Relaxed crystal structures

Ca2GaSnN3 (P4/nmm), relaxed in r2SCAN:
{"group": "P4/nmm", "origin": 2, "cell": {"a": 5.106, "c": 8.346}, "sites": [["Ca", "2a", 0.75, 0.25, 0], ["Ca", "2c", 0.25, 0.25, 0.2528], ["Ga", "2b", 0.75, 0.25, 0.5], ["Sn", "2c", 0.25, 0.25, 0.7272], ["N", "2c", 0.25, 0.25, 0.9758], ["N", "4f", 0.75, 0.25, 0.2855]]}

Ca2GaSnN3 (C2/m), relaxed in r2SCAN:
{"group": "C2/m", "cell": {"a": 11.413, "b": 3.318, "c": 11.846, "beta": 99.31}, "sites": [["Ca", "4i", 0.8033, 0, 0.3084], ["Ca", "4i", 0.5054, 0, 0.1502], ["Ga", "4i", 0.2359, 0, 0.0877], ["Sn", "4i", 0.0798, 0, 0.3847], ["N", "4i", 0.8375, 0, 0.0795], ["N", "4i", 0.1537, 0, 0.215], ["N", "4i", 0.4601, 0, 0.3325]]}

Ca4Ga2SnN6 (C2/m), relaxed in r2SCAN:
{"group": "C2/m", "cell": {"a": 11.373, "b": 3.326, "c": 9.633, "beta": 91.22}, "sites": [["Ca", "4i", 0.2695, 0, 0.3528], ["Ca", "4i", 0.5362, 0, 0.1979], ["Ga", "4i", 0.7931, 0, 0.1005], ["Sn", "2c", 0, 0, 0.5], ["N", "4i", 0.1858, 0, 0.1035], ["N", "4i", 0.8979, 0, 0.2562], ["N", "4i", 0.6154, 0, 0.4309]]}

Ca2GaSnN3 (Cmc21), relaxed in r2SCAN:
{"group": "Cmc2_1", "cell": {"a": 3.346, "b": 11.786, "c": 10.5}, "sites": [["Ca", "4a", 0, 0.4545, 0.338], ["Ca", "4a", 0, 0.1667, 0.1664], ["Ga", "4a", 0, 0.9281, 0.0889], ["Sn", "4a", 0, 0.7313, 0.4062], ["N", "4a", 0, 0.5183, 0.1125], ["N", "4a", 0, 0.8123, 0.2272], ["N", "4a", 0, 0.1093, 0.3944]]}

Ca2GaSnN3 (Cm), relaxed in r2SCAN:
{"group": "Cm", "cell": {"a": 11.701, "b": 3.319, "c": 5.444, "beta": 100.71}, "sites": [["Ga", "2a", 0.23, 0, 0.16], ["N", "2a", 0.8233, 0, 0.1686], ["Ca", "2a", 0.4843, 0, 0.2328], ["N", "2a", 0.14, 0, 0.4254], ["Ca", "2a", 0.7967, 0, 0.6318], ["N", "2a", 0.4525, 0, 0.6967], ["Sn", "2a", 0.0679, 0, 0.7451]]}

Ca2GaSnN3 (P-1), relaxed in r2SCAN:
{"group": "P-1", "cell": {"a": 5.833, "b": 5.824, "c": 7.478, "alpha": 97.23, "beta": 75.62, "gamma": 119.99}, "sites": [["Ca", "1a", 0, 0, 0], ["Ca", "1f", 0.5, 0, 0.5], ["Ca", "2i", 0.1558, 0.3095, 0.5], ["Ga", "2i", 0.2663, 0.6618, 0.1941], ["Sn", "2i", 0.386, 0.6626, 0.8369], ["N", "2i", 0.2509, 0.9924, 0.2799], ["N", "2i", 0.9095, 0.3537, 0.2895], ["N", "2i", 0.5467, 0.6518, 0.2914]]}

Ca2GaSnN3 (Cm), relaxed in r2SCAN:
{"group": "Cm", "cell": {"a": 5.828, "b": 10.069, "c": 7.661, "beta": 104.31}, "sites": [["Ca", "2a", 0.027, 0, 0.08], ["Ca", "2a", 0.495, 0, 0.4861], ["Ca", "4b", -0.0155, 0.156, 0.4855], ["Ga", "4b", 0.0524, 0.3315, 0.1767], ["Sn", "4b", 0.9325, 0.3317, 0.8177], ["N", "2a", 0.7307, 0, 0.2625], ["N", "4b", 0.2594, 0.1757, 0.2676], ["N", "2a", 0.2462, 0, 0.6882], ["N", "4b", 0.7058, 0.18, 0.6803]]}

Ca2GaSnN3 (P21/m), relaxed in r2SCAN:
{"group": "P2_1/m", "cell": {"a": 8.296, "b": 3.337, "c": 7.846, "beta": 96.09}, "sites": [["Ca", "2e", 0.8255, 0.75, 0.4421], ["Ca", "2e", 0.4838, 0.25, 0.3026], ["Ga", "2e", 0.1346, 0.75, 0.2441], ["Sn", "2e", 0.7889, 0.25, 0.0817], ["N", "2e", 0.6628, 0.75, 0.1709], ["N", "2e", 0.9971, 0.25, 0.2788], ["N", "2e", 0.3158, 0.75, 0.4186]]}

Ca2GaSnN3 (P21/m), relaxed in r2SCAN:
{"group": "P2_1/m", "cell": {"a": 8.498, "b": 3.317, "c": 7.78, "beta": 94.86}, "sites": [["Ca", "2e", 0.8231, 0.75, 0.4503], ["Ca", "2e", 0.4876, 0.25, 0.2874], ["Sn", "2e", 0.1308, 0.75, 0.2055], ["Ga", "2e", 0.7839, 0.25, 0.1177], ["N", "2e", 0.673, 0.75, 0.1745], ["N", "2e", 0.9859, 0.25, 0.2833], ["N", "2e", 0.3151, 0.75, 0.4021]]}

Ca2GaSnN3 (P-1), relaxed in r2SCAN:
{"group": "P-1", "cell": {"a": 6.084, "b": 6.627, "c": 5.44, "alpha": 90.01, "beta": 100.35, "gamma": 74.22}, "sites": [["Ca", "2i", 0.6874, 0.078, 0.2981], ["Ca", "2i", 0.6867, 0.5784, 0.3014], ["Ga", "2i", 0.1767, 0.2057, 0.222], ["Sn", "2i", 0.8537, 0.2868, 0.8076], ["N", "2i", -0.0019, 0.2511, 0.4862], ["N", "2i", 0.3699, 0.9121, 0.2348], ["N", "2i", 0.3716, 0.4025, 0.2353]]}

Ca2GaSnN3 (P21/c), relaxed in r2SCAN:
{"group": "P2_1/c", "cell": {"a": 8.688, "b": 7.354, "c": 6.606, "beta": 100.96}, "sites": [["Ca", "4e", 0.0775, 0.7495, 0.0195], ["Ca", "4e", 0.4649, 0.7545, 0.367], ["Ga", "4e", 0.2276, 0.0548, 0.3067], ["Sn", "4e", 0.2284, 0.4175, 0.3075], ["N", "4e", 0.0039, 0.0054, 0.2506], ["N", "4e", 0.328, 0.9557, 0.0886], ["N", "4e", 0.3264, 0.9557, 0.5753]]}

Ca2GaSnN3 (C2/m), relaxed in r2SCAN:
{"group": "C2/m", "cell": {"a": 11.604, "b": 3.321, "c": 11.221, "beta": 100.27}, "sites": [["Ca", "4i", 0.3429, 0, 0.1289], ["Ca", "4i", 0.6515, 0, 0.3124], ["Ga", "4i", 0.079, 0, 0.0909], ["Sn", "4i", 0.9205, 0, 0.3857], ["N", "4i", 0.68, 0, 0.1062], ["N", "4i", 1.0001, 0, 0.2357], ["N", "4i", 0.3091, 0, 0.3637]]}

Ca2GaSnN3 (P-1), relaxed in r2SCAN:
{"group": "P-1", "cell": {"a": 6.089, "b": 6.646, "c": 6.372, "alpha": 58.69, "beta": 90.54, "gamma": 74.03}, "sites": [["Ca", "2i", 0.6814, 0.6801, 0.2963], ["Ca", "2i", 0.6972, 0.1773, 0.2978], ["Ga", "2i", 0.1567, 0.8617, 0.1972], ["Sn", "2i", 0.1666, 0.3524, 0.2135], ["N", "2i", 0.0036, 0.7547, 0.4896], ["N", "2i", 0.372, 0.0299, 0.2378], ["N", "2i", 0.3715, 0.5507, 0.2288]]}

Ca2GaSnN3 (P21/c), relaxed in r2SCAN:
{"group": "P2_1/n", "cell": {"a": 5.841, "b": 9.899, "c": 7.399, "beta": 102.45}, "sites": [["Ca", "4e", 0.24, 0.2323, -0.0102], ["Ca", "4e", 0.7481, 0.3938, 0.0005], ["Ga", "4e", 0.8227, 0.0768, 0.1961], ["Sn", "4e", 0.6837, 0.0744, 0.8316], ["N", "4e", 0.0292, 0.924, 0.2977], ["N", "4e", 0.5451, 0.0789, 0.3051], ["N", "4e", 0.9981, 0.2465, 0.2432]]}

Ca2GaSnN3 (Pnma), relaxed in r2SCAN:
{"group": "Pnma", "cell": {"a": 7.892, "b": 3.356, "c": 15.69}, "sites": [["Ca", "4c", 0.4467, 0.75, 0.1023], ["Ca", "4c", 0.2481, 0.25, 0.2706], ["Ga", "4c", 0.0669, 0.75, 0.1381], ["Sn", "4c", 0.1889, 0.25, 0.9722], ["N", "4c", 0.3443, 0.75, 0.94], ["N", "4c", 0.2075, 0.25, 0.1088], ["N", "4c", 0.9982, 0.75, 0.2515]]}

Ca2GaSnN3 (P21/c), relaxed in r2SCAN:
{"group": "P2_1/c", "cell": {"a": 6.692, "b": 15.579, "c": 8.001, "beta": 90.05}, "sites": [["Ca", "4e", 0.3755, 0.1014, 0.4429], ["Ca", "4e", 0.8752, 0.1022, 0.4448], ["Ca", "4e", 0.1259, 0.27, 0.2331], ["Ca", "4e", 0.6262, 0.2701, 0.2353], ["Sn", "4e", 0.1217, 0.968, 0.1963], ["Ga", "4e", 0.6272, 0.9749, 0.2263], ["Ga", "4e", 0.8736, 0.1345, 0.065], ["Sn", "4e", 0.3785, 0.1236, 0.0396], ["N", "4e", 0.3792, 0.9396, 0.346], ["N", "4e", 0.8702, 0.9381, 0.3485], ["N", "4e", 0.1202, 0.1064, 0.2084], ["N", "4e", 0.6314, 0.1028, 0.2081], ["N", "4e", 0.8742, 0.2503, 1.0025], ["N", "4e", 0.377, 0.2518, 0.9959]]}

Ca2GaSnN3 (P21/c), relaxed in r2SCAN:
{"group": "P2_1/c", "cell": {"a": 6.628, "b": 5.472, "c": 11.939, "beta": 106.1}, "sites": [["Ca", "4e", 0.078, 0.6334, 0.1564], ["Ca", "4e", 0.5784, 0.6304, 0.1567], ["Ga", "4e", 0.2937, 0.1884, 0.0881], ["Sn", "4e", 0.2131, 0.838, 0.927], ["N", "4e", 0.2492, 0.4888, -0.0004], ["N", "4e", 0.0976, 0.1672, 0.1862], ["N", "4e", 0.5879, 0.1649, 0.185]]}

Sr2GaSnN3 (Pnma), relaxed in r2SCAN:
{"group": "Pnma", "cell": {"a": 8.279, "b": 3.454, "c": 16.206}, "sites": [["Sr", "4c", 0.4473, 0.75, 0.101], ["Sr", "4c", 0.2563, 0.25, 0.2748], ["Ga", "4c", 0.0676, 0.75, 0.1371], ["Sn", "4c", 0.183, 0.25, 0.9731], ["N", "4c", 0.3323, 0.75, 0.9432], ["N", "4c", 0.1969, 0.25, 0.1059], ["N", "4c", 1.0077, 0.75, 0.2482]]}

Sr2GaSnN3 (P21/c), relaxed in r2SCAN:
{"group": "P2_1/c", "cell": {"a": 6.816, "b": 5.586, "c": 12.542, "beta": 105.74}, "sites": [["Sr", "4e", 0.0785, 0.6567, 0.1564], ["Sr", "4e", 0.5778, 0.6553, 0.1564], ["Ga", "4e", 0.2918, 0.1943, 0.0841], ["Sn", "4e", 0.2141, 0.8282, 0.9292], ["N", "4e", 0.2489, 0.4876, -0.0004], ["N", "4e", 0.094, 0.1689, 0.1768], ["N", "4e", 0.582, 0.1671, 0.1753]]}

Ca2GaSnN3 (Pnma), relaxed in r2SCAN:
{"group": "Pnma", "cell": {"a": 10.666, "b": 3.356, "c": 11.612}, "sites": [["Ca", "4c", 0.0811, 0.25, 0.0948], ["Ca", "4c", 0.1849, 0.25, 0.8028], ["Ga", "4c", 0.2013, 0.25, 0.526], ["Sn", "4c", 0.0236, 0.25, 0.3619], ["N", "4c", 0.3222, 0.25, 0.1258], ["N", "4c", 0.3579, 0.25, 0.4497], ["N", "4c", 0.4488, 0.25, 0.7508]]}

Ca2InGaON2 (Pnma), relaxed in r2SCAN:
{"group": "Pnma", "cell": {"a": 8.197, "b": 3.373, "c": 15.163}, "sites": [["Ca", "4c", 0.4395, 0.75, 0.0951], ["Ca", "4c", 0.2219, 0.25, 0.2789], ["Ga", "4c", 0.068, 0.75, 0.1302], ["In", "4c", 0.199, 0.25, 0.9657], ["N", "4c", 0.3601, 0.75, 0.9345], ["N", "4c", 0.2061, 0.25, 0.1154], ["O", "4c", 1.0323, 0.75, 0.2559]]}

Ca2InGaON2 (Pnma), relaxed in r2SCAN:
{"group": "Pnma", "cell": {"a": 10.546, "b": 3.345, "c": 11.59}, "sites": [["Ca", "4c", 0.0831, 0.25, 0.0973], ["Ca", "4c", 0.1888, 0.25, 0.7955], ["Ga", "4c", 0.1888, 0.25, 0.5254], ["In", "4c", 0.027, 0.25, 0.3546], ["N", "4c", 0.3129, 0.25, 0.1253], ["O", "4c", 0.3576, 0.25, 0.4513], ["N", "4c", 0.456, 0.25, 0.7345]]}

Ca2GaSnN3 (Pnma), relaxed in HSE06:
{"group": "Pnma", "cell": {"a": 10.679, "b": 3.348, "c": 11.608}, "sites": [["Ca", "4c", 0.0809, 0.25, 0.0947], ["Ca", "4c", 0.1842, 0.25, 0.8034], ["Ga", "4c", 0.2009, 0.25, 0.5266], ["Sn", "4c", 0.0231, 0.25, 0.3619], ["N", "4c", 0.3232, 0.25, 0.1255], ["N", "4c", 0.3573, 0.25, 0.4502], ["N", "4c", 0.4493, 0.25, 0.7517]]}

Ca2GaSnN3 (P21/m), relaxed in HSE06:
{"group": "P2_1/m", "cell": {"a": 8.314, "b": 3.421, "c": 8.562, "beta": 118.26}, "sites": [["Ca", "2e", 0.0412, 0.25, 0.3481], ["Ca", "2e", 0.7858, 0.25, 0.8977], ["Ga", "2e", 0.6144, 0.25, 0.4817], ["Sn", "2e", 0.3253, 0.25, 0.8069], ["N", "2e", 0.1091, 0.25, 0.8755], ["N", "2e", 0.3477, 0.25, 0.3695], ["N", "2e", 0.7863, 0.25, 0.3949]]}
